Relaxed surfaces of BeCa7Mn8Te8O48 (P3)

Miller indices refer to the conventional cell with roughly a = 10.1 Å, c = 10.1 Å. A slab's termination, or an adsorbate's site, needn't be the most stable one. Unless it was free, the lattice is the bulk crystal's, which may come from another functional.

A (0001) slab (2 Be, 14 Ca, 16 Mn, 96 O and 16 Te atoms, net moment 0.4 μB), relaxed in r2SCAN+U with the first 75 atoms held:
144
Lattice="10.0848 0 0 -5.0424 8.7337 0 0 0 35.2597" pbc="T T F"
Ca -2.502 4.35 12.447
Ca 2.527 4.392 12.447
Ca -0.024 8.726 12.447
Be 0 0 13.883
O 6.01 1.611 13.952
O 3.432 2.723 13.952
O -1.581 2.779 14.013
O 0.637 4.325 13.959
O 5.684 4.4 13.952
O -1.616 6.019 13.959
O 3.426 5.975 14.013
O 0.979 7.123 13.959
O -1.845 8.713 14.013
O 0.8 1.389 14.083
O -4.24 7.347 14.083
O 3.44 8.732 14.083
Mn 5.042 2.911 15.01
Te 0 5.822 14.993
Te 2.535 1.439 15.059
Te 7.571 1.476 15.059
Mn -0.027 2.912 15.063
Te 5.021 5.819 15.059
Mn -2.507 7.301 15.063
Mn 2.534 7.254 15.063
O 4.144 1.639 16.087
O 1.578 2.754 16.061
O 6.594 2.769 16.087
O 4.39 4.326 16.087
O -0.638 4.361 16.084
O -3.446 5.991 16.061
O 1.585 6.001 16.084
O -0.947 7.106 16.084
O 1.869 8.723 16.061
O -0.95 1.674 16.166
O 4.068 7.074 16.166
O -3.117 8.719 16.166
Ca 5.04 0.01 17.63
Ca 2.531 4.364 17.63
Ca 7.556 4.36 17.63
Ca 0 0 17.679
O 5.99 1.635 19.042
O -1.573 2.748 19.035
O 3.463 2.729 19.042
O 0.648 4.351 19.018
O 5.674 4.37 19.042
O -1.598 5.997 19.018
O 3.449 5.998 19.035
O 0.95 7.12 19.018
O -1.876 8.722 19.035
O 0.923 1.624 19.057
O -4.097 7.122 19.057
O 3.174 8.721 19.057
Te 2.511 1.441 20.135
Te 7.581 1.454 20.135
Mn -0.01 2.903 20.12
Mn 5.042 2.911 20.095
Te 0 5.822 20.065
Te 5.035 5.839 20.135
Mn -2.523 7.291 20.12
Mn 2.533 7.273 20.12
O 4.13 1.638 21.168
O -0.936 1.686 21.19
O 1.582 2.77 21.169
O 6.601 2.758 21.168
O 4.396 4.338 21.168
O -0.645 4.369 21.151
O -3.435 5.979 21.169
O 1.582 5.99 21.151
O -0.936 7.108 21.151
O 4.05 7.08 21.19
O -3.114 8.701 21.19
O 1.853 8.719 21.169
Ca -2.502 4.35 22.566
Ca 2.527 4.392 22.566
Ca -0.024 8.726 22.566
Ca 0.009 0.02 7.974
Ca 2.568 4.375 7.968
O 0.966 1.697 8.919
O 5.962 1.678 8.935
O -1.504 2.66 8.861
O 3.458 2.683 8.947
O 0.609 4.344 8.883
O 5.536 4.364 8.902
O -1.623 6.047 8.911
O 3.494 6.1 8.87
O 1.013 7.041 8.857
O -1.998 8.714 8.914
O 3.122 8.718 8.925
O 5.987 7.09 8.958
Te -0.036 5.848 9.916
Te 7.542 1.491 9.98
Mn -0.046 2.907 10.002
Mn 5.051 2.907 9.971
Mn -2.511 7.286 10.002
Mn 2.492 7.289 10.002
Te 2.521 1.41 10.077
Te 5.045 5.814 10.057
O 6.878 0 11.035
O -0.667 4.378 11.015
O 1.57 5.971 11.016
O -0.931 7.136 11.045
O 4.135 1.624 11.085
O -0.962 1.676 11.06
O 1.584 2.773 11.057
O 6.603 2.798 11.053
O 4.347 4.339 11.071
O -3.438 5.959 11.08
O 4.045 7.08 11.066
O -3.16 8.693 11.116
O 6.013 1.601 24.118
O 3.435 2.719 24.126
O 0.689 4.292 24.107
O 5.684 4.428 24.128
O 0.916 7.166 24.143
Be 5.023 8.702 24.054
O -1.579 2.807 24.155
O -1.608 5.947 24.157
O 3.356 5.951 24.18
O -1.78 8.709 24.22
O 3.429 8.73 24.23
O 0.8 1.329 24.26
O 5.794 7.328 24.25
Te 0.042 5.771 25.12
Te 2.529 1.435 25.244
Te 7.599 1.475 25.166
Mn 0.009 2.854 25.222
Mn 5.029 2.952 25.157
Te 4.948 5.834 25.239
Mn 2.517 7.243 25.243
Mn -2.52 7.293 25.23
O 6.926 0.023 26.235
O 1.554 2.71 26.224
O -1.003 1.747 26.341
O 4.151 1.701 26.275
O 6.577 2.722 26.269
O -0.544 4.309 26.253
O 4.459 4.308 26.281
O 6.565 6.028 26.265
O 1.535 6.085 26.284
O 3.999 7.06 26.331
O -0.995 6.86 26.384
O -2.917 8.702 26.416
Ca -2.475 4.389 27.196
Ca -0.083 8.646 27.167

A (0001) slab (2 Be, 14 Ca, 16 Mn, 96 O and 16 Te atoms), relaxed in r2SCAN+U with the first 72 atoms held:
144
Lattice="10.0848 0 0 -5.0424 8.7337 0 0 0 33.8228" pbc="T T F"
O 0.648 4.351 12.644
O -1.598 5.997 12.644
O 0.95 7.12 12.644
O 0.923 1.624 12.683
O 5.99 1.635 12.669
O -1.573 2.748 12.662
O 3.463 2.729 12.669
O 5.674 4.37 12.669
O 3.449 5.998 12.662
O -4.097 7.122 12.683
O -1.876 8.722 12.662
O 3.174 8.721 12.683
Mn -0.01 2.903 13.746
Mn 5.042 2.911 13.722
Te 0 5.822 13.692
Mn -2.523 7.291 13.746
Mn 2.533 7.273 13.746
Te 2.511 1.441 13.762
Te 7.581 1.454 13.762
Te 5.035 5.839 13.762
O 4.13 1.638 14.794
O -0.936 1.686 14.816
O 1.582 2.77 14.795
O 6.601 2.758 14.794
O 4.396 4.338 14.794
O -0.645 4.369 14.778
O -3.435 5.979 14.795
O 1.582 5.99 14.778
O -0.936 7.108 14.778
O 4.05 7.08 14.816
O -3.114 8.701 14.816
O 1.853 8.719 14.795
Ca -2.502 4.35 16.193
Ca 2.527 4.392 16.193
Ca -0.024 8.726 16.193
Be 0 0 17.63
O 6.01 1.611 17.699
O 3.432 2.723 17.699
O 0.637 4.325 17.706
O 5.684 4.4 17.699
O -1.616 6.019 17.706
O 0.979 7.123 17.706
O 0.8 1.389 17.829
O -1.581 2.779 17.759
O 3.426 5.975 17.759
O -4.24 7.347 17.829
O -1.845 8.713 17.759
O 3.44 8.732 17.829
Te 0 5.822 18.739
Te 2.535 1.439 18.805
Te 7.571 1.476 18.805
Mn -0.027 2.912 18.809
Mn 5.042 2.911 18.757
Te 5.021 5.819 18.805
Mn -2.507 7.301 18.809
Mn 2.534 7.254 18.809
O 4.144 1.639 19.833
O 1.578 2.754 19.808
O 6.594 2.769 19.833
O 4.39 4.326 19.833
O -0.638 4.361 19.831
O -3.446 5.991 19.808
O 1.585 6.001 19.831
O -0.947 7.106 19.831
O 1.869 8.723 19.808
O -0.95 1.674 19.912
O 4.068 7.074 19.912
O -3.117 8.719 19.912
Ca 0 0 21.425
Ca 5.04 0.01 21.376
Ca 2.531 4.364 21.376
Ca 7.556 4.36 21.376
O 6 1.639 7.589
O -1.561 2.748 7.64
O 3.469 2.688 7.606
O 0.619 4.251 7.589
O 5.634 4.342 7.573
O -1.624 6.049 7.579
O 3.43 6.005 7.637
O 1.017 7.111 7.573
O -1.944 8.671 7.601
Be 5.041 8.722 7.62
O 0.785 1.37 7.744
O -4.239 7.347 7.726
O 3.444 8.715 7.72
Te 0.005 5.768 8.534
Mn 5.065 2.914 8.59
Te 2.535 1.454 8.698
Te 7.553 1.454 8.663
Mn -0.06 2.915 8.695
Te 4.994 5.827 8.685
Mn 2.508 7.232 8.679
Mn -2.448 7.296 8.656
O -3.437 5.965 9.644
O 4.156 1.615 9.718
O 1.561 2.737 9.72
O 6.575 2.754 9.725
O 4.406 4.329 9.731
O -0.659 4.362 9.716
O 1.558 5.982 9.698
O -0.927 7.101 9.673
O 1.852 8.708 9.689
O 9.091 1.659 9.818
O 4.063 7.073 9.821
O -3.086 8.715 9.809
Ca 0.005 0.01 11.235
Ca 5.04 0.008 11.189
Ca 2.529 4.369 11.17
Ca 7.55 4.352 11.189
O 8.266 0.024 22.736
O 0.824 1.676 22.923
O 8.335 2.798 22.929
O 0.577 4.373 22.907
O 5.86 4.457 22.876
O -1.643 6.104 22.859
O 0.92 7.09 22.895
O -4.128 7.235 22.913
O 3.211 0.156 22.997
O 5.905 1.451 22.964
O 3.485 5.751 22.957
O 3.318 2.89 23.108
Te 7.6 1.297 23.901
Mn -0.159 2.941 23.946
Te 5.149 5.833 23.929
Te -0.077 5.856 23.931
Mn 2.59 7.121 23.941
Mn -2.54 7.416 23.948
Mn 5.093 2.835 23.965
Te 2.361 1.532 24.075
O 9.077 1.695 25.026
O -0.864 4.395 24.959
O -3.371 6.126 25.019
O -1.001 7.185 25.026
O 2.02 8.578 25.026
O -3.247 8.732 25.042
O 1.318 2.804 25.093
O 4.045 6.807 25.125
O 6.487 2.311 25.193
O 4.887 4.328 25.197
O 1.299 5.917 25.226
O 3.715 1.85 25.411
Ca 2.744 4.369 25.649
Ca 5.088 0.207 25.813
Ca 7.273 4.22 25.874

A (10-11) slab (2 Be, 14 Ca, 16 Mn, 96 O and 16 Te atoms, net moment 2 μB), relaxed in r2SCAN+U with the first 57 atoms held:
144
Lattice="10.0848 0 0 5.0424 13.3674 0 0 0 27.1867" pbc="T T F"
O 9.438 3.678 11.021
O 12.01 10.415 11.048
Mn 5.032 1.947 11.422
Mn 10.085 1.934 11.4
Mn 7.576 8.622 11.436
Mn 12.62 8.653 11.401
O 3.426 6.98 11.65
O 0.947 0.302 11.679
O 5.966 0.307 11.696
O 8.468 6.992 11.719
Ca 2.54 4.744 11.926
Ca 7.569 4.772 11.894
Ca 5.04 11.539 11.986
Ca 10.085 11.569 12.025
O 1.559 2.645 12.217
O 6.624 2.654 12.208
O 4.096 9.299 12.216
O 9.11 9.34 12.293
Te 2.539 1.012 12.529
Te 7.553 1.003 12.539
Te 5.042 7.634 12.474
Te 10.063 7.682 12.52
O 5.68 5.873 12.933
O 10.727 5.917 12.872
O 8.216 12.604 12.935
O 13.251 12.588 12.921
O 4.107 1.961 13.043
O 11.681 8.553 13.045
O 9.173 1.913 13.065
O 6.627 8.577 13.052
O 8.475 4.821 14.141
O 3.462 4.904 14.138
O 5.992 11.529 14.122
O 11.03 11.56 14.146
O 1.853 0.834 14.317
O 6.97 0.839 14.344
O 4.404 7.505 14.294
O 9.432 7.484 14.322
Mn 10.085 5.745 14.69
Mn 5.015 5.785 14.723
Mn 7.575 12.463 14.726
Mn 12.604 12.475 14.712
O 11.053 4.095 14.983
O 8.491 10.809 14.983
O 13.529 10.795 14.972
Ca 10.06 1.897 15.224
O 5.842 4.048 15.236
Ca 7.573 8.677 15.302
Ca 12.598 8.675 15.304
O 6.62 6.438 15.496
O 11.636 6.467 15.501
O 14.191 13.136 15.524
O 9.093 13.147 15.571
Te 2.529 4.844 15.808
Te 7.577 4.82 15.836
Te 5.042 11.474 15.788
Te 10.078 11.537 15.822
O 2.576 6.033 7.207
O 11.113 3.827 7.574
O 6.046 3.922 7.553
O 13.508 10.535 7.574
O 8.51 10.708 7.58
O 6.89 6.455 7.748
O 14.469 13.103 7.701
O 9.477 13.229 7.778
Mn 2.459 4.757 8.149
Mn 7.472 4.954 8.223
Mn 4.888 11.586 8.219
O 8.471 3.145 8.329
O 3.449 3.163 8.257
Mn 9.913 11.697 8.292
O 5.966 9.769 8.371
Ca 5.065 7.587 8.636
Ca 2.579 0.922 8.698
Ca 7.675 0.939 8.669
O 10.839 9.747 8.671
O 9.128 5.508 8.911
O 6.562 12.199 8.929
O 11.665 12.176 8.898
O 4.11 5.451 9.013
Te 5.049 3.803 9.153
Te 10.014 3.84 9.163
Te 7.492 10.534 9.155
Te 12.547 10.503 9.19
O 5.693 2.053 9.61
O 10.744 2.096 9.632
Be 10.055 8.752 9.602
O 11.649 4.819 9.744
O 8.457 8.837 9.701
O 13.256 8.751 9.652
O 6.629 4.737 9.834
O 14.154 11.411 9.844
O 9.048 11.507 9.896
O 10.881 7.932 10.741
O 3.471 1.019 10.839
O 6.023 7.672 10.821
O 8.511 1.016 10.855
O 4.371 3.649 10.967
O 6.872 10.305 10.978
Be 4.986 2.934 15.999
O 3.411 3.142 16.251
O 8.33 3.134 16.295
O 5.741 9.741 16.286
O 10.754 9.767 16.285
O 4.09 5.811 16.398
O 9.181 5.755 16.372
O 6.619 12.4 16.395
O 11.693 12.397 16.41
O 5.74 2.074 17.061
O 1.003 2.041 17.369
O 3.479 8.613 17.372
O 8.541 8.659 17.399
O 1.902 4.658 17.621
O 4.417 11.344 17.639
O 6.968 4.761 17.674
O 9.416 11.324 17.656
Mn 2.561 2.921 18.065
Mn 7.645 2.993 18.078
Mn 5.063 9.616 18.082
Mn 10.094 9.615 18.062
O 8.535 1.274 18.349
O 3.355 1.223 18.379
O 5.959 7.922 18.409
O 10.964 7.912 18.382
Ca 7.45 12.435 18.522
Ca 12.594 12.461 18.496
Ca 9.967 5.747 18.57
Ca 4.94 5.789 18.56
Te 5.118 1.819 18.805
O 4.134 3.52 18.875
O 11.671 10.212 18.926
Te 10.21 1.905 19.043
Te 12.672 8.536 19.009
O 6.669 10.214 19.049
Te 7.657 8.558 19.056
O 9.319 3.556 19.242
O 5.636 0.155 19.336
O 6.516 2.766 19.612
O 0.595 0.264 19.695
O 1.702 2.843 19.665
O 3.06 6.89 19.656
O 8.128 6.921 19.714
O 4.033 9.549 19.707
O 9.156 9.544 19.703

A (01-11) slab (2 Be, 14 Ca, 16 Mn, 96 O and 16 Te atoms, net moment 0.8 μB), relaxed in r2SCAN+U with the first 58 atoms held:
144
Lattice="10.0848 0 0 -5.0424 13.3674 0 0 0 27.1731" pbc="T T F"
O 5.691 0.124 11.009
Be 5.042 6.741 11.046
Mn 0 1.881 11.395
Mn 5.032 1.904 11.385
Mn -2.507 8.57 11.36
Mn 2.534 8.601 11.396
O 4.107 3.51 11.608
O -0.912 3.524 11.659
O -3.446 10.182 11.7
O 1.585 10.193 11.677
Ca -2.529 12.435 11.909
Ca 2.531 12.433 11.907
Ca -0.024 5.658 11.99
O 5.845 7.798 11.966
O 3.47 1.185 12.212
O 8.506 1.202 12.221
O 0.979 7.851 12.215
Te 2.539 2.863 12.473
Te 7.553 2.871 12.482
Te 0 9.483 12.525
Te 5.021 9.535 12.485
O 1.853 4.605 12.909
O 6.97 4.632 12.909
O -0.638 11.264 12.919
O 4.39 11.289 12.943
O 0.947 1.918 13.05
O 5.966 1.935 13.048
O 3.426 8.642 13.05
O -1.616 8.572 13.051
O -0.936 5.644 14.14
O 4.05 5.691 14.136
O -3.491 12.306 14.122
O 1.578 12.297 14.15
O 3.174 3.005 14.287
O 8.208 2.988 14.301
O 5.684 9.625 14.282
O 0.637 9.679 14.334
Mn 7.562 4.744 14.676
Mn 2.533 4.755 14.689
Mn -0.027 11.437 14.683
Mn 5.042 11.399 14.717
O -0.95 13.082 14.899
O 1.582 6.374 14.986
O 6.65 6.395 14.984
O 4.144 13.045 14.978
Ca -0.002 1.91 15.202
Ca 5.042 1.953 15.178
Ca -2.502 8.518 15.304
Ca 2.527 8.49 15.272
O 0.95 4.021 15.525
O 5.988 4.049 15.498
O -1.581 10.73 15.469
O 3.432 10.721 15.551
Te 0 5.662 15.823
Te 5.035 5.704 15.765
Te -2.513 12.373 15.773
Te 2.535 12.397 15.801
O 6.967 0.817 16.177
O 1.524 6.557 7.549
O 4.075 13.256 7.536
O 6.619 6.537 7.585
O -0.956 13.24 7.561
O -1.887 10.71 7.702
O 3.135 10.714 7.69
O 0.592 4.02 7.807
O 5.687 4.036 7.825
Mn -2.375 12.244 8.211
Mn 2.654 12.251 8.212
O 6.695 0.646 8.344
O 1.659 0.653 8.318
Mn 0.134 5.561 8.297
Mn 5.165 5.565 8.269
O -0.859 7.352 8.336
O 4.157 7.364 8.261
Ca 4.929 9.6 8.628
Ca 7.513 2.847 8.69
Ca 2.463 2.857 8.706
Ca -0.077 9.559 8.679
O 3.452 4.992 8.863
O -4.08 11.669 8.876
O 0.965 11.656 8.904
O -1.598 5.004 8.995
Te 0.073 0.01 9.121
Te -2.438 6.725 9.141
Te 2.603 6.696 9.097
Te 0.076 13.36 9.162
O -0.64 1.745 9.6
O 4.398 1.73 9.598
O 1.902 8.425 9.621
O -3.117 8.5 9.571
O -1.526 12.392 9.814
O 3.527 12.415 9.804
O 1.042 5.8 9.883
O 5.892 5.984 9.948
O 1.553 2.797 10.813
O 6.624 2.785 10.804
O -0.95 9.49 10.845
O 4.062 9.575 10.817
O 3.459 6.917 10.902
O 0.671 0.141 10.962
O -1.816 6.884 10.962
O 1.855 0.721 16.261
O -0.652 7.427 16.273
O 4.359 7.43 16.263
O -1.595 4.759 16.393
O 3.45 4.764 16.365
O -4.074 11.44 16.41
O 0.793 11.688 16.466
O 9.094 1.804 17.335
O 6.607 8.469 17.336
O 4.074 1.888 17.439
O 1.58 8.584 17.435
O -1.603 12.595 17.536
O 0.667 5.832 17.641
O 5.705 5.812 17.591
Be 0.002 12.516 17.605
O 3.192 12.518 17.59
Mn 7.516 0.873 17.992
Mn 5.068 7.55 18.025
Mn 2.547 0.938 18.055
Mn 0.024 7.606 18.073
O 4.182 9.198 18.204
O 1.592 2.548 18.32
O -0.891 9.243 18.334
O 6.694 2.523 18.364
O 5.869 0.123 18.539
Ca 2.614 4.738 18.495
Ca 7.645 4.746 18.52
Ca 5.043 11.328 18.633
O 0.949 0.246 18.911
O 3.514 6.927 18.949
O -1.551 6.953 18.941
Te -0.1 1.876 18.979
Te -2.568 8.636 18.98
Te 2.545 8.591 19.08
Te 4.96 2.008 19.152
O 4.441 3.737 19.526
O 8.498 0.852 19.618
O 6.055 7.589 19.637
O -3.163 10.248 19.587
O 3.388 1.002 19.69
O -0.562 3.499 19.667
O 0.996 7.64 19.675
O 2.623 9.991 20.198

A (10-10) slab (2 Be, 14 Ca, 16 Mn, 96 O and 16 Te atoms), relaxed in r2SCAN+U with the first 72 atoms held:
144
Lattice="10.0848 0 0 0 10.1198 0 0 0 31.1328" pbc="T T F"
Mn 0 2.494 11.945
Mn 5.015 2.546 11.944
Mn 0 7.579 11.945
Mn 5.032 7.603 11.953
O 8.475 1.436 12.134
O 3.462 1.497 12.078
O 6.62 3.545 12.103
O 1.551 3.571 12.088
O 3.47 6.519 12.109
O 8.506 6.526 12.127
O 1.559 8.651 12.099
O 6.624 8.652 12.087
O 0.968 1.436 13.246
O 4.092 3.65 13.182
O 9.186 3.571 13.218
O 0.947 6.526 13.222
O 5.966 6.54 13.232
O 4.107 8.673 13.171
O 9.173 8.651 13.219
Te 2.529 2.542 13.381
Te 7.577 2.542 13.418
Te 2.539 7.619 13.403
Te 7.553 7.619 13.415
O 5.842 1.567 13.468
Ca 10.083 5.114 14.847
Be 5.042 1.367 14.857
O 8.24 1.497 14.877
O 3.44 1.567 14.858
O 1.869 3.545 14.867
O 6.967 3.65 14.871
Ca 5.042 5.162 14.857
O 3.174 6.54 14.869
O 8.208 6.519 14.869
O 1.853 8.652 14.872
O 6.97 8.673 14.889
Ca 10.06 10.05 14.864
O 5.845 1.567 16.244
Mn 2.534 2.546 16.336
Mn 7.578 2.546 16.289
Mn 2.533 7.603 16.317
Mn 7.562 7.603 16.3
O 0.979 1.443 16.467
O 4.068 3.65 16.517
O 9.138 3.568 16.484
O 0.95 6.501 16.471
O 5.988 6.54 16.468
O 9.149 8.635 16.482
O 4.05 8.673 16.51
O 8.469 1.443 17.571
O 3.426 1.497 17.615
O 6.638 3.545 17.6
O 1.585 3.568 17.59
O 3.449 6.519 17.593
O 8.486 6.501 17.594
O 1.582 8.635 17.6
O 6.65 8.652 17.612
Te 0 2.477 17.768
Te 5.021 2.542 17.771
Te 0 7.549 17.768
Te 5.035 7.619 17.752
O 5.684 1.436 19.191
O 9.447 3.568 19.23
Ca 2.531 5.114 19.227
Ca 7.556 5.114 19.23
O 0.648 6.501 19.239
O 5.674 6.526 19.221
O 9.439 8.635 19.222
Ca 2.527 10.05 19.199
Ca 7.582 10.05 19.241
O 0.637 1.443 19.266
O 4.39 3.571 19.264
O 4.396 8.651 19.252
O 1.051 1.475 7.743
O 6.04 1.501 7.727
Mn 7.59 2.494 7.747
O 4.057 3.517 7.747
O 9.144 3.475 7.707
O 1.042 6.575 7.674
O 6.005 6.589 7.689
Mn 7.575 7.551 7.709
O 4.028 8.526 7.657
O 9.148 8.514 7.686
Mn 2.549 2.503 7.855
Mn 2.533 7.56 7.874
O 8.594 1.269 8.842
O 8.564 6.309 8.815
O 6.587 8.801 8.801
O 3.55 1.351 8.91
O 1.538 3.644 8.915
O 6.588 3.708 8.871
O 3.473 6.482 8.908
O 1.589 8.632 8.912
Te 5.1 2.528 9.021
Te 10.08 2.453 9.015
Te 10.047 7.479 9.007
Te 5.105 7.63 9.008
O 0.688 1.446 10.521
O 5.741 1.496 10.543
O 9.384 3.49 10.503
O 4.38 3.558 10.51
Ca 7.569 5.051 10.526
O 0.68 6.497 10.493
O 5.736 6.56 10.467
O 4.368 8.639 10.465
O 9.401 8.569 10.457
Ca 7.58 10.088 10.495
Ca 2.527 5.043 10.578
Ca 2.543 10.102 10.575
Mn 4.986 2.449 20.7
Mn 10.016 2.495 20.676
Mn 5.097 7.586 20.66
Mn 0.046 7.675 20.711
O 3.373 1.376 20.833
O 3.516 6.495 20.837
O 6.662 8.654 20.815
O 8.526 1.341 20.858
O 1.515 3.491 20.932
O 6.559 3.472 20.869
O 1.661 8.632 20.884
O 8.572 6.66 20.96
O 0.727 1.322 21.935
O 9.049 3.541 21.894
O 6.053 6.566 21.932
O 4.185 8.623 21.897
O 9.181 8.913 21.945
O 5.875 1.39 22
O 4.02 3.445 21.983
O 0.928 6.613 22.025
Be 9.274 0.441 22.189
Te 2.433 2.321 22.236
Te 2.617 7.537 22.212
Te 7.474 2.462 22.302
Te 7.572 7.744 22.29
Ca 5.107 5.004 23.187
Ca 9.83 5.144 23.232
O 8.376 1.158 23.299
O 1.608 3.666 23.335
O 6.726 8.829 23.536
Ca 4.806 10.053 23.452
O 6.873 3.587 23.623
O 3.28 6.422 23.554
O 8.254 6.655 23.624
O 3.064 1.378 23.66
O 2.293 8.646 23.733
